Relaxed surfaces of LaAgCa2F8 (P4/mmm)

Miller indices refer to the conventional cell with roughly a = 5.6 Å, c = 5.7 Å. A slab's termination, or an adsorbate's site, needn't be the most stable one. Unless it was free, the lattice is the bulk crystal's, which may come from another functional.

A (111) slab (4 Ag, 8 Ca, 32 F and 4 La atoms), relaxed in r2SCAN:
48
Lattice="7.871 0 0 3.9355 6.8947 0 0 0 27.0386" pbc="T T F"
F 2.118 1.142 7.854
F 5.753 1.142 7.854
F 3.935 4.699 7.888
F 7.871 4.915 7.911
Ag 7.871 2.469 8.528
La 3.935 2.403 8.682
Ca 5.958 5.856 8.732
Ca 9.783 5.856 8.732
F 7.871 0.039 9.47
F 3.935 0.137 9.536
F 5.856 3.621 9.516
F 9.886 3.621 9.516
F 3.935 2.564 11.053
F 5.836 5.813 11.056
F 9.906 5.813 11.056
F 7.871 2.47 11.162
La 7.871 0.169 11.884
Ca 5.913 3.599 11.897
Ca 9.829 3.599 11.897
Ag 3.935 0.16 11.962
F 3.935 4.735 12.61
F 7.871 4.653 12.727
F 1.906 1.39 12.751
F 5.965 1.39 12.751
F 7.871 0.307 14.311
F 5.965 3.569 14.287
F 9.777 3.569 14.287
F 3.935 0.225 14.429
Ca 1.958 1.36 15.142
Ca 5.913 1.36 15.142
Ag 3.935 4.8 15.077
La 7.871 4.79 15.155
F 7.871 2.49 15.877
F 3.935 2.395 15.985
F 5.97 6.042 15.982
F 9.772 6.042 15.982
F 2.015 1.338 17.522
F 5.856 1.338 17.522
F 3.935 4.823 17.503
F 7.871 4.921 17.569
Ca 5.848 5.998 18.306
Ca 9.894 5.998 18.306
La 3.935 2.557 18.357
Ag 7.871 2.491 18.511
F 7.871 0.045 19.128
F 3.935 0.26 19.151
F 5.753 3.818 19.185
F 9.989 3.818 19.185

A (221) slab (6 Ag, 12 Ca, 48 F and 6 La atoms), relaxed in r2SCAN with the first 28 atoms held:
72
Lattice="7.871 0 0 3.9355 11.9868 0 0 0 26.849" pbc="T T F"
F 7.871 11.479 11.537
F 2.028 5.466 11.594
F 5.843 5.466 11.594
F 3.935 11.439 11.651
Ca 1.968 0.736 12.034
Ca 5.903 0.736 12.034
F 3.935 2.019 12.416
F 7.871 1.979 12.53
F 5.843 7.992 12.473
F 9.899 7.992 12.473
La 3.935 9.403 12.963
Ag 7.871 9.403 12.963
F 3.935 4.839 13.396
F 7.871 4.8 13.51
F 5.843 10.813 13.453
F 9.899 10.813 13.453
Ca 5.903 6.083 13.892
Ca 9.839 6.083 13.892
F 1.907 1.353 14.331
F 5.964 1.353 14.331
F 3.935 7.366 14.274
F 7.871 7.326 14.388
Ag 3.935 2.763 14.822
La 7.871 2.763 14.822
F 1.907 4.173 15.312
F 5.964 4.173 15.312
F 3.935 10.187 15.255
F 7.871 10.147 15.369
F 3.935 0.581 7.857
F 7.871 0.651 7.855
Ca 1.861 1.873 8.497
Ca 6.01 1.873 8.497
F 7.871 3.143 8.555
F 3.935 3.106 8.776
F 6.063 9.217 8.778
F 9.679 9.217 8.778
Ag 3.935 10.582 9.103
La 7.871 10.631 9.291
F 7.871 6.34 9.644
F 2.021 0.053 9.784
F 5.85 0.053 9.784
F 3.935 6.126 9.752
Ca 5.946 7.39 10.234
Ca 9.796 7.39 10.234
F 2.008 2.639 10.623
F 5.863 2.639 10.623
F 3.935 8.66 10.647
F 7.871 8.719 10.688
Ag 7.871 4.193 10.836
La 3.935 4.081 11.05
Ca 5.884 11.398 15.817
Ca 9.858 11.398 15.817
F 3.935 0.676 16.246
F 7.871 0.732 16.154
F 5.968 6.699 16.16
F 9.773 6.699 16.16
La 7.871 8.116 16.64
Ag 3.935 8.091 16.834
F 3.935 3.53 17.084
F 7.871 3.626 17.118
F 6.001 9.434 17.121
F 9.741 9.434 17.121
Ca 2.004 4.86 17.551
Ca 5.867 4.86 17.551
F 2.038 0.317 18.076
F 5.833 0.317 18.076
F 3.935 5.955 18.102
F 7.871 6.167 18.085
La 3.935 1.629 18.39
Ag 7.871 1.606 18.493
F 2.136 3.049 18.999
F 5.735 3.049 18.999

A (212) slab (6 Ag, 12 Ca, 48 F and 6 La atoms), relaxed in r2SCAN with the first 28 atoms held:
72
Lattice="7.9388 0 0 -3.9018 11.8176 0 0 0 26.9577" pbc="T T F"
F 4.053 4.595 11.616
F 2.162 10.483 11.558
F 0.254 4.611 11.661
F -1.756 10.54 11.718
Ca 0.203 9.241 12.091
La 4.172 9.241 12.091
F 4.053 2.054 12.522
F 2.162 7.942 12.464
F 0.254 2.07 12.567
F -1.756 7.999 12.624
Ca 2.154 0.711 13.026
Ag 6.123 0.711 13.026
F 2.162 5.241 13.427
F -3.648 11.186 13.53
F 0.151 11.17 13.485
F 6.182 5.298 13.588
Ca 0.203 3.999 13.96
La 4.172 3.999 13.96
F 2.162 2.7 14.333
F 0.151 8.629 14.391
F 4.291 8.645 14.436
F 6.182 2.757 14.493
Ca -1.748 7.286 14.895
Ag 2.221 7.286 14.895
F -1.74 11.816 15.297
F 0.151 5.927 15.354
F 4.291 5.944 15.399
F 6.182 0.055 15.457
F -1.821 9.293 7.647
F 2.1 9.563 7.894
F 2.173 6.96 8.139
La 0.157 8.145 8.349
Ca 4.142 8.163 8.411
F -1.837 6.919 8.65
F -0.071 0.829 8.802
F 4.235 0.819 8.88
Ag -1.773 11.382 9.164
Ca 2.13 11.347 9.398
F 6.075 3.808 9.695
F 4.113 9.951 9.726
F 2.128 3.973 9.788
F 0.215 9.902 9.809
Ca 4.123 2.623 10.293
La 0.128 2.669 10.278
F 0.413 7.299 10.493
F 3.897 7.319 10.485
F 2.139 1.43 10.739
F 6.083 1.393 10.71
Ag -1.835 5.932 11.076
Ca 2.164 5.895 11.245
La 0.254 10.592 15.956
Ca 4.24 10.646 16.034
F 0.147 3.4 16.192
F -1.76 9.262 16.189
F 4.281 3.405 16.256
F 2.285 9.321 16.273
Ca 6.216 2.02 16.717
Ag 2.176 1.951 16.964
F -1.728 6.502 17.142
F 2.264 6.511 17.132
F 0.101 0.806 17.198
F 4.327 0.782 17.206
La 0.272 5.26 17.695
Ca 4.228 5.283 17.662
F 6.207 3.95 18.149
F 0.356 9.567 18.095
F 4.105 9.744 18.142
F 2.272 4.104 18.224
Ca 2.345 8.385 18.406
Ag -1.844 8.519 18.594
F 4.09 7.047 19.023
F 0.583 7.006 19.159
